Relaxed structures: F-43m BeTe(110) on Pmc21 AlGaN2(100) [wurtzite (11-20)]

4 cells of BeTe(110) on 3 of AlGaN2(100), with [001] along [010]; the film is strained by −3.7% and −4.4% in the plane and +2.3% along its normal. The learned potential PET-MAD placed the film on the substrate, for up to three pairs of terminations. DFT then relaxed up to 6 Å on each side of the interface, with the rest of the substrate held and the rest of the film rigid, and the same atoms of each slab alone.

The interface (36 Al, 40 Be, 36 Ga, 72 N and 40 Te atoms), relaxed in r2SCAN+rVV10:
224
Lattice="0 5.4351 0 -15.2632 0 0 0 0 51.2" pbc="T T F"
N -14.648 0.947 6.77
N -9.56 0.947 6.77
N -4.472 0.947 6.77
N -12.105 4.485 6.77
N -7.017 4.485 6.77
N -1.93 4.485 6.77
Ga -12.839 0.736 6.949
Ga -7.752 0.736 6.949
Ga -2.664 0.736 6.949
Ga -10.296 4.695 6.949
Ga -5.208 4.695 6.949
Ga -0.12 4.695 6.949
Al -15.259 1.836 8.277
N -12.06 1.845 8.302
Al -10.171 1.836 8.277
N -6.972 1.845 8.302
Al -5.084 1.836 8.277
N -1.884 1.845 8.302
N -14.607 3.588 8.303
Al -12.718 3.597 8.276
N -9.519 3.588 8.303
Al -7.631 3.597 8.276
N -4.431 3.588 8.303
Al -2.543 3.597 8.276
Ga -12.723 0.906 9.903
Ga -7.635 0.906 9.903
Ga -2.547 0.906 9.903
N -14.685 0.953 9.88
N -9.597 0.953 9.88
N -4.509 0.953 9.88
N -12.142 4.481 9.879
Ga -10.18 4.528 9.903
N -7.054 4.481 9.879
Ga -5.092 4.528 9.903
N -1.966 4.481 9.879
Ga -0.004 4.528 9.903
N -12.069 1.85 11.453
Al -10.177 1.818 11.454
N -6.981 1.85 11.453
Al -5.09 1.818 11.454
N -1.894 1.85 11.453
Al -0.002 1.818 11.454
N -14.614 3.585 11.453
Al -12.722 3.617 11.454
N -9.526 3.585 11.453
Al -7.634 3.617 11.454
N -4.438 3.585 11.453
Al -2.546 3.617 11.454
N -14.683 0.944 13.022
Ga -12.722 0.915 13.022
N -9.595 0.944 13.022
Ga -7.634 0.915 13.022
N -4.507 0.944 13.022
Ga -2.546 0.915 13.022
N -12.139 4.491 13.022
Ga -10.178 4.52 13.022
N -7.051 4.491 13.022
Ga -5.09 4.52 13.022
N -1.963 4.491 13.022
Ga -0.002 4.52 13.022
Al -10.176 1.816 14.593
Al -5.088 1.816 14.593
Al 0 1.816 14.593
N -12.064 1.854 14.593
N -6.976 1.854 14.593
N -1.889 1.854 14.593
N -14.608 3.581 14.593
Al -12.72 3.619 14.593
N -9.52 3.581 14.593
Al -7.632 3.619 14.593
N -4.433 3.581 14.593
Al -2.544 3.619 14.593
N -14.683 0.944 16.163
Ga -12.722 0.915 16.163
N -9.595 0.944 16.163
Ga -7.634 0.915 16.163
N -4.507 0.944 16.163
Ga -2.546 0.915 16.163
N -12.139 4.491 16.163
Ga -10.178 4.52 16.163
N -7.051 4.491 16.163
Ga -5.09 4.52 16.163
N -1.963 4.491 16.163
Ga -0.002 4.52 16.163
Al -10.176 1.816 17.734
Al -5.088 1.816 17.734
Al 0 1.816 17.734
N -12.064 1.854 17.734
N -6.976 1.854 17.734
N -1.889 1.854 17.734
N -14.608 3.581 17.734
Al -12.72 3.619 17.734
N -9.52 3.581 17.734
Al -7.632 3.619 17.734
N -4.433 3.581 17.734
Al -2.544 3.619 17.734
N -14.677 0.926 19.306
Ga -12.717 0.911 19.326
N -9.596 0.933 19.282
Ga -7.636 0.93 19.316
N -4.496 0.943 19.291
Ga -2.541 0.916 19.313
N -12.139 4.487 19.312
Ga -10.179 4.518 19.286
N -7.049 4.513 19.3
Ga -5.092 4.526 19.297
N -1.955 4.495 19.301
Ga 0 4.505 19.305
Al -10.168 1.803 20.841
Al -5.086 1.829 20.843
N -9.527 3.565 20.811
N -4.433 3.59 20.84
Al -15.248 1.781 20.88
N -12.072 1.826 20.945
N -1.881 1.847 20.914
N -6.976 1.887 20.89
N -14.607 3.548 20.85
Al -12.724 3.604 20.879
Al -2.55 3.62 20.862
Al -7.639 3.655 20.876
N -9.558 0.854 22.348
N -4.521 0.909 22.394
Ga -10.185 4.464 22.411
N -1.917 4.516 22.417
N -7.035 4.567 22.447
N -14.678 0.849 22.477
Ga -2.592 0.904 22.467
Ga -7.606 0.975 22.492
Ga -15.23 4.433 22.473
N -12.142 4.477 22.465
Ga -5.087 4.5 22.467
Ga -12.71 0.88 22.555
Al -10.087 1.812 23.803
N -9.522 3.461 23.815
Al -0.142 1.819 23.879
Al -5.114 1.912 23.854
N -14.549 3.369 23.897
Al -12.754 3.488 23.936
N -4.324 3.498 23.857
Al -2.569 3.579 23.868
Al -7.759 3.699 23.937
N -1.98 1.844 24.13
N -6.944 2.035 24.068
N -11.912 1.832 24.17
Be -2.721 1.352 25.576
Be -6.967 1.519 25.646
Be -11.543 1.438 25.705
Te -8.819 0.094 25.874
Te -4.958 0.202 25.959
Te -1.242 5.002 25.989
Te -12.675 4.957 26.187
Be -14.595 0.732 26.529
Te -3.104 2.624 27.845
Te -6.931 2.822 27.826
Te -10.71 2.517 27.871
Be -8.899 4.149 27.894
Be -4.964 4.165 27.914
Te -14.58 2.469 28.108
Be -1.194 3.929 28.142
Be -12.615 3.809 28.239
Be -6.931 1.411 29.895
Be -10.718 1.304 29.999
Be -3.131 1.358 29.961
Te -8.822 5.356 29.997
Te -5.027 5.385 30.001
Be -14.566 1.214 30.137
Te -12.627 5.311 30.074
Te -1.238 5.33 30.059
Te -14.559 2.622 32.055
Te -10.743 2.622 32.055
Te -6.928 2.622 32.055
Te -3.112 2.622 32.055
Be -12.651 4.034 32.056
Be -8.835 4.034 32.056
Be -5.019 4.034 32.056
Be -1.204 4.034 32.056
Be -14.559 1.316 34.098
Be -10.743 1.316 34.098
Be -6.927 1.316 34.098
Be -3.111 1.316 34.098
Te -12.651 5.34 34.097
Te -8.835 5.34 34.097
Te -5.02 5.34 34.097
Te -1.204 5.34 34.097
Te -14.559 2.622 36.14
Te -10.743 2.622 36.14
Te -6.928 2.622 36.14
Te -3.112 2.622 36.14
Be -12.651 4.034 36.14
Be -8.835 4.034 36.14
Be -5.019 4.034 36.14
Be -1.204 4.034 36.14
Be -14.559 1.316 38.182
Be -10.743 1.316 38.182
Be -6.927 1.316 38.182
Be -3.111 1.316 38.182
Te -12.651 5.34 38.182
Te -8.835 5.34 38.182
Te -5.02 5.34 38.182
Te -1.204 5.34 38.182
Te -14.558 2.607 40.231
Te -10.742 2.607 40.231
Te -6.926 2.607 40.231
Te -3.111 2.607 40.231
Be -12.65 4.021 40.187
Be -8.834 4.021 40.187
Be -5.019 4.021 40.187
Be -1.203 4.021 40.187
Te -12.649 5.33 42.214
Te -8.833 5.33 42.214
Te -5.018 5.33 42.214
Te -1.202 5.33 42.214
Be -14.558 1.331 42.336
Be -10.742 1.331 42.336
Be -6.926 1.331 42.336
Be -3.11 1.331 42.336
Be -12.649 3.594 43.806
Be -8.833 3.594 43.806
Be -5.018 3.594 43.806
Be -1.202 3.594 43.806
Te -14.557 2.466 44.501
Te -10.742 2.466 44.501
Te -6.926 2.466 44.501
Te -3.11 2.466 44.501

The strained slab of F-43m BeTe(110) alone (40 Be and 40 Te atoms), relaxed in r2SCAN+rVV10:
80
Lattice="0 5.4351 0 -15.2632 0 0 0 0 32" pbc="T T F"
Te -12.667 5.164 6.613
Te -8.85 5.165 6.613
Te -5.034 5.165 6.613
Te -1.219 5.164 6.612
Be -14.575 0.872 7.29
Be -10.759 0.872 7.29
Be -6.942 0.873 7.29
Be -3.127 0.873 7.29
Be -12.667 4.016 8.784
Be -8.851 4.015 8.784
Be -5.034 4.016 8.784
Be -1.219 4.016 8.784
Te -14.575 2.592 8.896
Te -10.759 2.592 8.896
Te -6.942 2.592 8.896
Te -3.127 2.592 8.896
Be -14.574 1.276 10.927
Be -10.758 1.276 10.927
Be -6.943 1.276 10.927
Be -3.127 1.276 10.927
Te -12.666 5.296 10.879
Te -8.85 5.296 10.879
Te -5.035 5.296 10.879
Te -1.219 5.296 10.879
Te -14.574 2.594 12.938
Te -10.759 2.594 12.938
Te -6.943 2.594 12.938
Te -3.127 2.594 12.938
Be -12.666 4.005 12.938
Be -8.851 4.005 12.938
Be -5.035 4.005 12.938
Be -1.219 4.005 12.938
Be -14.574 1.288 14.98
Be -10.758 1.288 14.98
Be -6.943 1.288 14.98
Be -3.127 1.288 14.98
Te -12.666 5.311 14.98
Te -8.851 5.311 14.98
Te -5.035 5.311 14.98
Te -1.219 5.311 14.98
Te -14.574 2.594 17.022
Te -10.759 2.594 17.022
Te -6.943 2.594 17.022
Te -3.127 2.594 17.022
Be -12.666 4.005 17.023
Be -8.851 4.005 17.023
Be -5.035 4.005 17.023
Be -1.219 4.005 17.023
Be -14.574 1.288 19.065
Be -10.758 1.288 19.065
Be -6.943 1.288 19.065
Be -3.127 1.288 19.065
Te -12.666 5.311 19.064
Te -8.851 5.311 19.064
Te -5.035 5.311 19.064
Te -1.219 5.311 19.064
Te -14.573 2.578 21.113
Te -10.758 2.578 21.113
Te -6.942 2.578 21.113
Te -3.126 2.578 21.113
Be -12.665 3.992 21.069
Be -8.85 3.992 21.069
Be -5.034 3.992 21.069
Be -1.218 3.992 21.069
Te -12.664 5.302 23.097
Te -8.849 5.302 23.097
Te -5.033 5.302 23.097
Te -1.217 5.302 23.097
Be -14.573 1.302 23.218
Be -10.757 1.302 23.218
Be -6.941 1.302 23.218
Be -3.126 1.302 23.218
Be -12.664 3.566 24.689
Be -8.849 3.566 24.689
Be -5.033 3.566 24.689
Be -1.217 3.566 24.689
Te -14.573 2.438 25.383
Te -10.757 2.438 25.383
Te -6.941 2.438 25.383
Te -3.125 2.438 25.383

The interface (36 Al, 40 Be, 36 Ga, 72 N and 40 Te atoms), relaxed in r2SCAN+rVV10:
224
Lattice="0 5.4351 0 -15.2632 0 0 0 0 51.2" pbc="T T F"
N -12.029 1.844 6.749
N -6.941 1.844 6.749
N -1.853 1.844 6.749
N -14.574 3.591 6.749
N -9.486 3.591 6.749
N -4.398 3.591 6.749
Al -10.269 1.993 6.961
Al -5.181 1.993 6.961
Al -0.094 1.993 6.961
Al -12.814 3.441 6.964
Al -7.726 3.441 6.964
Al -2.639 3.441 6.964
N -14.666 0.937 8.317
Ga -12.71 0.9 8.265
N -9.578 0.937 8.317
Ga -7.622 0.9 8.265
N -4.49 0.937 8.317
Ga -2.534 0.9 8.265
Ga -15.253 4.534 8.267
N -12.123 4.497 8.319
Ga -10.166 4.534 8.267
N -7.035 4.497 8.319
Ga -5.078 4.534 8.267
N -1.947 4.497 8.319
Al -15.261 1.819 9.908
N -12.069 1.841 9.883
Al -10.173 1.819 9.908
N -6.981 1.841 9.883
Al -5.085 1.819 9.908
N -1.893 1.841 9.883
N -14.613 3.593 9.883
Al -12.718 3.615 9.909
N -9.526 3.593 9.883
Al -7.63 3.615 9.909
N -4.438 3.593 9.883
Al -2.542 3.615 9.909
N -14.675 0.94 11.461
Ga -12.716 0.913 11.457
N -9.587 0.94 11.461
Ga -7.629 0.913 11.457
N -4.5 0.94 11.461
Ga -2.541 0.913 11.457
Ga -15.26 4.521 11.457
N -12.131 4.494 11.461
Ga -10.172 4.521 11.457
N -7.043 4.494 11.461
Ga -5.084 4.521 11.457
N -1.956 4.494 11.461
Al -10.176 1.816 13.026
Al -5.088 1.816 13.026
Al 0 1.816 13.026
N -12.064 1.854 13.026
N -6.976 1.854 13.026
N -1.889 1.854 13.026
N -14.608 3.581 13.026
Al -12.72 3.619 13.026
N -9.52 3.581 13.026
Al -7.632 3.619 13.026
N -4.433 3.581 13.026
Al -2.544 3.619 13.026
N -14.683 0.944 14.597
Ga -12.722 0.915 14.597
N -9.595 0.944 14.597
Ga -7.634 0.915 14.597
N -4.507 0.944 14.597
Ga -2.546 0.915 14.597
N -12.139 4.491 14.597
Ga -10.178 4.52 14.597
N -7.051 4.491 14.597
Ga -5.09 4.52 14.597
N -1.963 4.491 14.597
Ga -0.002 4.52 14.597
Al -10.176 1.816 16.167
Al -5.088 1.816 16.167
Al 0 1.816 16.167
N -12.064 1.854 16.167
N -6.976 1.854 16.167
N -1.889 1.854 16.167
N -14.608 3.581 16.167
Al -12.72 3.619 16.167
N -9.52 3.581 16.167
Al -7.632 3.619 16.167
N -4.433 3.581 16.167
Al -2.544 3.619 16.167
N -14.683 0.944 17.738
Ga -12.722 0.915 17.738
N -9.595 0.944 17.738
Ga -7.634 0.915 17.738
N -4.507 0.944 17.738
Ga -2.546 0.915 17.738
N -12.139 4.491 17.738
Ga -10.178 4.52 17.738
N -7.051 4.491 17.738
Ga -5.09 4.52 17.738
N -1.963 4.491 17.738
Ga -0.002 4.52 17.738
N -12.072 1.844 19.317
Al -10.18 1.811 19.289
Al -5.094 1.822 19.296
Al -0.002 1.807 19.303
N -6.983 1.862 19.314
N -1.891 1.851 19.311
N -14.61 3.576 19.319
Al -12.717 3.616 19.331
N -9.527 3.575 19.294
Al -7.636 3.629 19.319
N -4.428 3.586 19.299
Al -2.539 3.621 19.319
N -14.68 0.912 20.843
N -9.598 0.91 20.812
N -4.508 0.941 20.836
Ga -12.731 0.9 20.882
Ga -7.644 0.941 20.896
Ga -2.559 0.916 20.873
Ga -15.252 4.496 20.896
N -12.143 4.47 20.942
Ga -10.172 4.5 20.862
N -7.049 4.518 20.894
Ga -5.092 4.529 20.851
N -1.954 4.491 20.915
Al -10.193 1.734 22.4
Al -5.086 1.792 22.444
N -1.853 1.871 22.438
N -9.48 3.47 22.372
N -4.445 3.546 22.407
Al -15.238 1.74 22.451
N -12.075 1.833 22.472
N -6.963 1.897 22.48
N -14.6 3.502 22.501
Al -12.706 3.589 22.547
Al -2.579 3.607 22.471
Al -7.603 3.656 22.488
N -14.623 0.724 23.85
N -9.614 0.767 23.799
N -4.388 0.842 23.833
Ga -2.568 0.885 23.906
Ga -10.079 4.465 23.852
Ga -0.139 4.512 23.917
Ga -5.119 4.604 23.863
Ga -12.763 0.806 23.954
Ga -7.777 1.001 23.997
N -7.021 4.652 24.049
N -12.008 4.464 24.138
N -2.055 4.483 24.11
Be -2.755 4.009 25.578
Be -6.991 4.174 25.641
Be -11.626 4.137 25.67
Te -8.82 2.739 25.931
Te -1.284 2.236 26.042
Te -4.984 2.874 26.013
Te -12.697 2.205 26.227
Be -14.627 3.43 26.484
Te -6.956 0.037 27.846
Be -8.924 1.355 27.94
Be -4.991 1.382 27.948
Te -10.735 5.165 27.872
Te -3.134 5.28 27.864
Te -14.61 5.131 28.114
Be -1.225 1.155 28.173
Be -12.639 1.028 28.259
Be -6.955 4.064 29.915
Te -8.85 2.579 30.024
Te -5.054 2.604 30.03
Be -10.749 3.958 30.012
Be -3.159 4.013 29.979
Te -12.656 2.53 30.094
Te -1.265 2.555 30.085
Be -14.592 3.872 30.146
Be -12.681 1.25 32.073
Be -8.865 1.25 32.073
Be -5.049 1.25 32.073
Be -1.233 1.25 32.073
Te -14.589 5.274 32.073
Te -10.773 5.274 32.073
Te -6.957 5.274 32.073
Te -3.141 5.274 32.073
Te -12.681 2.556 34.115
Te -8.865 2.556 34.115
Te -5.049 2.556 34.115
Te -1.234 2.556 34.115
Be -14.589 3.968 34.115
Be -10.773 3.968 34.115
Be -6.957 3.968 34.115
Be -3.141 3.968 34.115
Be -12.681 1.25 36.158
Be -8.865 1.25 36.158
Be -5.049 1.25 36.158
Be -1.233 1.25 36.158
Te -14.589 5.274 36.157
Te -10.773 5.274 36.157
Te -6.957 5.274 36.157
Te -3.141 5.274 36.157
Te -12.681 2.556 38.199
Te -8.865 2.556 38.199
Te -5.049 2.556 38.199
Te -1.234 2.556 38.199
Be -14.589 3.968 38.2
Be -10.773 3.968 38.2
Be -6.957 3.968 38.2
Be -3.141 3.968 38.2
Be -12.68 1.238 40.204
Be -8.864 1.238 40.204
Be -5.048 1.238 40.204
Be -1.232 1.238 40.204
Te -14.588 5.258 40.249
Te -10.772 5.258 40.249
Te -6.956 5.258 40.249
Te -3.14 5.258 40.249
Te -12.679 2.547 42.232
Te -8.863 2.547 42.232
Te -5.047 2.547 42.232
Te -1.231 2.547 42.232
Be -14.588 3.982 42.353
Be -10.772 3.982 42.353
Be -6.956 3.982 42.353
Be -3.14 3.982 42.353
Be -12.679 0.811 43.824
Be -8.863 0.811 43.824
Be -5.047 0.811 43.824
Be -1.231 0.811 43.824
Te -14.587 5.118 44.519
Te -10.771 5.118 44.519
Te -6.955 5.118 44.519
Te -3.14 5.118 44.519
